Relaxed structures: R-3m PdCoO2(01-12) on P63/mmc LiO(0001)

2 cells of PdCoO2(01-12) on 4 of LiO(0001), with [2-1-10] along [01-10]; the film is strained by +1.1% and −4.7% in the plane and +1.4% along its normal. The learned potential PET-MAD placed the film on the substrate, for up to three pairs of terminations. DFT then relaxed up to 6 Å on each side of the interface, with the rest of the substrate held and the rest of the film rigid, and the same atoms of each slab alone.

The interface (10 Co, 40 Li, 60 O and 10 Pd atoms), relaxed in r2SCAN+rVV10:
120
Lattice="-4.6507 -2.6851 0 3.1004 -5.3701 0 0 0 44.8" pbc="T T F"
Li 1.52 -2.706 7.265
Li -0.031 -0.021 7.265
O -1.592 -6.294 7.84
O -3.142 -3.608 7.84
O 0.068 -3.545 7.996
O -1.482 -0.86 7.996
Li 0.094 -7.104 8.526
Li -1.456 -4.419 8.526
Li 1.468 -4.525 8.747
Li -0.083 -1.84 8.747
O -1.576 -6.279 9.367
O -3.126 -3.594 9.367
O 0.017 -3.571 9.521
O -1.533 -0.886 9.521
Li -3.091 -5.366 10.54
Li -4.641 -2.681 10.54
Li -0.013 -5.377 10.555
Li -1.563 -2.692 10.555
O -1.55 -4.475 11.66
O 1.55 -4.475 11.66
O -3.1 -1.79 11.66
O 0 -1.79 11.66
Li -1.55 -6.265 12.43
Li -3.1 -3.58 12.43
Li 0 -3.58 12.43
Li -1.55 -0.895 12.43
O -1.55 -4.475 13.199
O 1.55 -4.475 13.199
O -3.1 -1.79 13.199
O 0 -1.79 13.199
Li 0 -5.37 14.32
Li -1.55 -2.685 14.32
Li 1.55 -2.685 14.32
Li 0 0 14.32
O -1.55 -6.265 15.441
O -3.1 -3.58 15.441
O 0 -3.58 15.441
O -1.55 -0.895 15.441
Li -1.55 -4.475 16.211
Li 1.55 -4.475 16.211
Li -3.1 -1.79 16.211
Li 0 -1.79 16.211
O -1.55 -6.265 16.98
O -3.1 -3.58 16.98
O 0 -3.58 16.98
O -1.55 -0.895 16.98
Li 0 -5.37 18.101
Li -1.55 -2.685 18.101
Li 1.55 -2.685 18.101
Li 0 0 18.101
O -1.55 -4.475 19.222
O 1.55 -4.475 19.222
O -3.1 -1.79 19.222
O 0 -1.79 19.222
Li -1.55 -6.265 19.992
Li -3.1 -3.58 19.992
Li 0 -3.58 19.992
Li -1.55 -0.895 19.992
O -1.551 -4.474 20.743
O 1.547 -4.479 20.748
O -3.098 -1.791 20.745
O -0.002 -1.79 20.75
Li 0.019 -5.359 21.903
Li 3.075 -5.373 21.893
Li -1.528 -2.676 21.907
Li 1.52 -2.716 21.887
O -1.536 -6.258 22.883
O -3.094 -3.565 22.968
O -0.016 -3.587 23.012
O -1.562 -0.925 23.104
Li -1.614 -4.504 23.687
Li -3.154 -1.823 23.728
Li 0.091 -1.734 23.942
Li 1.648 -4.43 23.998
O -1.47 -6.213 24.384
O -0.04 -3.59 24.531
O -3.031 -3.542 24.487
O -1.583 -0.92 24.632
Li -0.064 -5.344 25.27
Li -1.551 -2.737 25.288
O -0.558 -5.886 26.994
O 1.747 -4.56 26.973
Co -1.189 -7.522 27.506
Co 1.154 -6.162 27.548
Pd 0.809 -2.911 27.514
Pd -1.524 -4.249 27.551
O -2.501 -2.55 28.001
O -0.168 -1.207 28.009
O -1.379 -7.175 29.321
O 0.946 -5.834 29.349
Pd -2.344 -5.513 29.87
Pd -0.016 -4.165 29.875
Co -2.727 -2.16 29.855
Co -0.397 -0.816 29.858
O -3.298 -3.853 30.412
O -0.974 -2.507 30.413
O -2.97 -1.739 31.695
O -0.643 -0.396 31.697
Pd -0.83 -5.444 32.248
Pd 1.496 -4.101 32.248
Co -3.542 -3.43 32.246
Co -1.217 -2.088 32.246
O -1.791 -3.778 32.803
O 0.535 -2.435 32.803
O -3.786 -3.008 34.076
O -1.46 -1.665 34.076
Pd -1.643 -6.715 34.611
Pd 0.682 -5.372 34.611
Co -2.037 -3.354 34.639
Co 0.289 -2.011 34.639
O -2.608 -5.048 35.168
O -0.283 -3.705 35.168
O -2.262 -2.959 36.505
O 0.064 -1.616 36.505
Pd -0.147 -6.617 36.96
Pd 2.179 -5.274 36.96
Co -2.792 -4.726 36.974
Co -0.467 -3.383 36.974
O -1.094 -4.981 37.549
O 1.231 -3.639 37.549

The strained slab of R-3m PdCoO2(01-12) alone (10 Co, 20 O and 10 Pd atoms), relaxed in r2SCAN+rVV10:
40
Lattice="-4.6507 -2.6851 0 3.1004 -5.3701 0 0 0 24" pbc="T T F"
O -0.558 -5.912 6.723
O 1.768 -4.57 6.723
Co -1.18 -7.52 7.278
Co 1.145 -6.178 7.278
Pd -1.503 -4.275 7.289
Pd 0.822 -2.933 7.289
O -2.489 -2.568 7.762
O -0.164 -1.225 7.762
O -1.371 -7.189 9.087
O 0.954 -5.847 9.087
Pd -2.331 -5.525 9.623
Pd -0.006 -4.183 9.623
Co -2.716 -2.174 9.606
Co -0.391 -0.832 9.606
O -3.288 -3.868 10.161
O -0.963 -2.526 10.161
O -2.958 -1.755 11.448
O -0.633 -0.412 11.448
Pd -0.819 -5.46 11.997
Pd 1.506 -4.118 11.997
Co -3.532 -3.447 11.996
Co -1.206 -2.104 11.996
O -1.78 -3.794 12.553
O 0.545 -2.452 12.553
O -3.775 -3.024 13.826
O -1.45 -1.682 13.826
Pd -1.632 -6.731 14.362
Pd 0.693 -5.389 14.362
Co -2.026 -3.37 14.389
Co 0.299 -2.028 14.389
O -2.598 -5.064 14.918
O -0.272 -3.721 14.918
O -2.251 -2.975 16.255
O 0.074 -1.632 16.255
Pd -0.136 -6.633 16.71
Pd 2.189 -5.291 16.71
Co -2.782 -4.742 16.724
Co -0.457 -3.4 16.724
O -1.084 -4.998 17.299
O 1.242 -3.655 17.299
